Relaxed structures from a DFT study of these cases:
- a single Al adatom on graphene
- a 2-atom Al cluster on graphene
- a 3-atom Al cluster on graphene
- a 4-atom Al cluster on graphene
- a 5-atom Al cluster on graphene
- a 6-atom Al cluster on graphene

They can include metastable forms and reference structures, such as a clean host or a free molecule. Learned potentials proposed many of the starting structures, and made any amorphous part.

A slab (Al6C50), relaxed in r2SCAN+rVV10:
56
Lattice="12.2745 0 0 6.1372 10.63 0 0 0 18.5" pbc="T T F"
C 0 0 2.008
C 2.455 0 2.008
C 4.91 0 2.012
C 7.365 0 2.014
C 9.82 0 2.012
C 1.228 0.709 2.002
C 3.682 0.709 2.008
C 6.137 0.709 2.015
C 8.592 0.709 2.014
C 11.047 0.708 2.007
C 1.228 2.125 1.986
C 3.682 2.126 1.999
C 6.137 2.126 2.014
C 8.592 2.126 2.013
C 11.047 2.126 1.998
C 2.455 2.834 1.983
C 4.91 2.834 2.005
C 7.365 2.835 2.014
C 9.82 2.835 2.004
C 12.274 2.834 1.983
C 2.455 4.251 1.975
C 4.91 4.252 1.998
C 7.365 4.252 2.011
C 9.819 4.252 1.997
C 12.274 4.252 1.974
C 3.683 4.961 1.983
C 6.138 4.961 2.006
C 8.592 4.961 2.006
C 11.046 4.961 1.98
C 13.502 4.961 1.969
C 3.683 6.378 1.986
C 6.137 6.378 2.007
C 8.592 6.378 2.006
C 11.046 6.378 1.984
C 13.502 6.378 1.974
C 4.91 7.087 2.001
C 7.365 7.087 2.011
C 9.819 7.087 2
C 12.274 7.087 1.982
C 14.73 7.087 1.983
C 4.91 8.504 2.008
C 7.364 8.504 2.012
C 9.819 8.504 2.007
C 12.274 8.504 1.998
C 14.729 8.504 1.999
C 6.137 9.213 2.012
C 8.592 9.213 2.012
C 11.047 9.213 2.007
C 13.502 9.213 2.005
C 15.957 9.213 2.008
Al 12.309 3.853 5.438
Al 2.824 4.511 5.441
Al 13.073 6.543 5.433
Al 13.935 3.401 7.44
Al 11.89 5.429 7.418
Al 14.694 6.081 7.432

A slab (Al6C50, net moment 2 μB), relaxed in r2SCAN+rVV10:
56
Lattice="12.2745 0 0 6.1372 10.63 0 0 0 18.5" pbc="T T F"
C 0 0 2.004
C 2.455 0 2.012
C 4.91 0 2.014
C 7.365 0 2.011
C 9.82 0 2.006
C 1.227 0.709 2.012
C 3.682 0.708 2.014
C 6.137 0.708 2.01
C 8.592 0.709 2.009
C 11.047 0.709 2.008
C 1.227 2.126 2.016
C 3.682 2.126 2.009
C 6.137 2.126 1.998
C 8.592 2.126 2.003
C 11.047 2.126 2.013
C 2.455 2.834 2.012
C 4.91 2.834 1.995
C 7.365 2.834 1.991
C 9.82 2.835 2.007
C 12.274 2.835 2.016
C 2.455 4.252 2.006
C 4.909 4.252 1.978
C 7.366 4.252 1.974
C 9.819 4.252 2.002
C 12.274 4.252 2.016
C 3.682 4.96 1.987
C 6.137 4.961 1.961
C 8.593 4.961 1.984
C 11.047 4.961 2.012
C 13.502 4.961 2.013
C 3.682 6.378 1.982
C 6.138 6.378 1.955
C 8.592 6.378 1.982
C 11.047 6.378 2.011
C 13.502 6.378 2.012
C 4.91 7.087 1.967
C 7.365 7.087 1.969
C 9.82 7.087 2.001
C 12.274 7.087 2.016
C 14.729 7.087 2.001
C 4.91 8.505 1.981
C 7.365 8.504 1.985
C 9.819 8.504 2.008
C 12.274 8.504 2.016
C 14.729 8.504 2.005
C 6.137 9.213 1.988
C 8.592 9.213 2.003
C 11.047 9.213 2.016
C 13.502 9.213 2.013
C 15.957 9.213 1.997
Al 6.267 4.479 5.442
Al 4.832 6.994 5.41
Al 7.516 6.863 5.655
Al 4.576 5.203 7.414
Al 7.266 5.102 7.697
Al 5.841 7.586 7.668

A slab (Al6C50), relaxed in PBEsol:
56
Lattice="12.294 0 0 6.147 10.6469 0 0 0 18.5294" pbc="T T F"
C 0 0.001 2.001
C 2.458 0.001 1.998
C 4.916 0 2.007
C 7.376 0 2.014
C 9.837 0 2.004
C 1.23 0.71 1.998
C 3.686 0.711 1.998
C 6.146 0.711 2.003
C 8.607 0.71 2.01
C 11.065 0.71 1.999
C 1.229 2.13 1.998
C 3.687 2.13 1.996
C 6.146 2.13 1.993
C 8.606 2.13 2
C 11.065 2.13 1.997
C 2.458 2.84 1.997
C 4.917 2.838 2
C 7.377 2.838 1.993
C 9.836 2.838 1.996
C 12.294 2.84 1.998
C 2.459 4.26 1.999
C 4.916 4.258 2.01
C 7.377 4.257 2.003
C 9.837 4.257 1.998
C 12.294 4.259 1.998
C 3.686 4.97 2.004
C 6.147 4.968 2.014
C 8.607 4.968 2.007
C 11.065 4.968 1.998
C 13.523 4.969 2.001
C 3.688 6.389 2.008
C 6.149 6.39 2.016
C 8.607 6.389 2.003
C 11.064 6.388 2.001
C 13.523 6.388 2.005
C 4.918 7.099 2.014
C 7.379 7.099 2.005
C 9.835 7.098 2.001
C 12.293 7.098 2.004
C 14.752 7.097 2.008
C 4.919 8.519 2.008
C 7.377 8.518 2.004
C 9.835 8.517 2.001
C 12.292 8.516 2.005
C 14.754 8.517 2.014
C 6.148 9.228 2.005
C 8.606 9.228 2.001
C 11.064 9.226 2.003
C 13.523 9.226 2.016
C 15.984 9.227 2.008
Al 5.481 5.468 5.137
Al 14.189 10.148 5.141
Al 5.656 0.442 5.311
Al 7.867 4.527 5.31
Al 8.054 2.074 5.619
Al 5.473 2.894 5.618

A slab (Al6C50), relaxed in rev-vdW-DF2:
56
Lattice="12.3195 0 0 6.1598 10.669 0 0 0 18.5679" pbc="T T F"
C 0 0 2.024
C 2.464 0 2.018
C 4.927 0 2
C 7.391 0 1.991
C 9.857 0 2.003
C 1.232 0.712 2.025
C 3.695 0.712 2.004
C 6.159 0.713 1.983
C 8.624 0.711 1.993
C 11.088 0.711 2.014
C 1.232 2.134 2.024
C 3.695 2.134 1.999
C 6.159 2.134 1.971
C 8.624 2.134 1.986
C 11.088 2.134 2.014
C 2.464 2.845 2.014
C 4.927 2.845 1.986
C 7.392 2.844 1.971
C 9.856 2.845 1.999
C 12.32 2.845 2.024
C 2.464 4.268 2.014
C 4.927 4.267 1.993
C 7.392 4.266 1.983
C 9.857 4.266 2.004
C 12.319 4.268 2.025
C 3.695 4.979 2.003
C 6.16 4.978 1.992
C 8.624 4.978 2
C 11.088 4.979 2.018
C 13.551 4.979 2.024
C 3.695 6.402 2.008
C 6.161 6.402 2.005
C 8.624 6.402 2.007
C 11.087 6.401 2.021
C 13.551 6.401 2.022
C 4.928 7.113 2.01
C 7.393 7.113 2.008
C 9.856 7.113 2.017
C 12.319 7.113 2.02
C 14.783 7.112 2.014
C 4.929 8.536 2.014
C 7.392 8.535 2.02
C 9.855 8.535 2.017
C 12.318 8.535 2.008
C 14.784 8.535 2.01
C 6.16 9.247 2.022
C 8.624 9.247 2.021
C 11.087 9.245 2.007
C 13.551 9.245 2.005
C 16.017 9.247 2.008
Al 5.506 5.515 5.328
Al 14.205 10.136 5.33
Al 5.635 0.414 5.425
Al 7.916 4.567 5.426
Al 8.078 2.088 5.658
Al 5.477 2.892 5.658

A slab (Al6C50, net moment 2 μB), relaxed in PBEsol:
56
Lattice="12.294 0 0 6.147 10.6469 0 0 0 18.5294" pbc="T T F"
C 0 0 2.008
C 2.458 0 2.015
C 4.917 0 2.018
C 7.377 0 2.014
C 9.835 0 2.009
C 1.229 0.71 2.015
C 3.688 0.71 2.017
C 6.147 0.709 2.013
C 8.606 0.71 2.012
C 11.065 0.71 2.012
C 1.229 2.129 2.019
C 3.688 2.129 2.012
C 6.147 2.129 2.001
C 8.606 2.129 2.006
C 11.065 2.13 2.016
C 2.459 2.839 2.015
C 4.917 2.839 1.998
C 7.377 2.839 1.994
C 9.835 2.839 2.01
C 12.294 2.839 2.02
C 2.459 4.259 2.009
C 4.917 4.259 1.981
C 7.377 4.259 1.977
C 9.835 4.259 2.006
C 12.294 4.259 2.02
C 3.688 4.968 1.99
C 6.147 4.969 1.964
C 8.606 4.969 1.987
C 11.065 4.968 2.015
C 13.523 4.968 2.016
C 3.688 6.388 1.985
C 6.148 6.388 1.958
C 8.606 6.388 1.985
C 11.065 6.388 2.015
C 13.523 6.388 2.015
C 4.918 7.098 1.97
C 7.377 7.098 1.972
C 9.835 7.098 2.004
C 12.294 7.098 2.019
C 14.752 7.098 2.004
C 4.918 8.519 1.984
C 7.376 8.518 1.988
C 9.835 8.518 2.011
C 12.294 8.518 2.019
C 14.753 8.518 2.008
C 6.147 9.228 1.991
C 8.606 9.227 2.006
C 11.065 9.227 2.019
C 13.523 9.227 2.017
C 15.982 9.228 2
Al 4.84 7.006 5.418
Al 6.277 4.486 5.451
Al 7.528 6.873 5.664
Al 4.583 5.212 7.426
Al 7.278 5.11 7.71
Al 5.85 7.598 7.68

A slab (Al6C50, net moment 2 μB), relaxed in rev-vdW-DF2:
56
Lattice="12.3195 0 0 6.1598 10.669 0 0 0 18.5679" pbc="T T F"
C 0 0 2.016
C 2.464 0 2.023
C 4.928 0.001 2.028
C 7.391 0.001 2.026
C 9.855 0 2.02
C 1.232 0.711 2.023
C 3.696 0.712 2.026
C 6.16 0.713 2.025
C 8.624 0.711 2.023
C 11.087 0.711 2.022
C 1.232 2.134 2.026
C 3.696 2.134 2.018
C 6.159 2.135 2.01
C 8.624 2.134 2.014
C 11.088 2.133 2.024
C 2.464 2.845 2.02
C 4.927 2.846 2.003
C 7.392 2.845 1.999
C 9.855 2.845 2.015
C 12.32 2.845 2.025
C 2.463 4.268 2.009
C 4.927 4.268 1.982
C 7.393 4.268 1.977
C 9.857 4.267 2.003
C 12.319 4.267 2.022
C 3.695 4.979 1.987
C 6.16 4.979 1.966
C 8.625 4.978 1.979
C 11.087 4.979 2.015
C 13.551 4.979 2.018
C 3.695 6.401 1.983
C 6.161 6.402 1.958
C 8.624 6.4 1.981
C 11.087 6.401 2.015
C 13.551 6.401 2.015
C 4.928 7.113 1.972
C 7.393 7.112 1.972
C 9.855 7.112 2.003
C 12.319 7.113 2.022
C 14.783 7.112 2.002
C 4.928 8.536 1.989
C 7.392 8.535 1.991
C 9.855 8.535 2.015
C 12.319 8.536 2.026
C 14.783 8.535 2.012
C 6.16 9.246 1.996
C 8.623 9.246 2.011
C 11.087 9.247 2.026
C 13.551 9.247 2.025
C 16.015 9.246 2.009
Al 6.179 4.561 5.328
Al 4.718 7.119 5.314
Al 7.439 6.979 5.553
Al 4.466 5.287 7.327
Al 7.193 5.174 7.608
Al 5.749 7.696 7.593
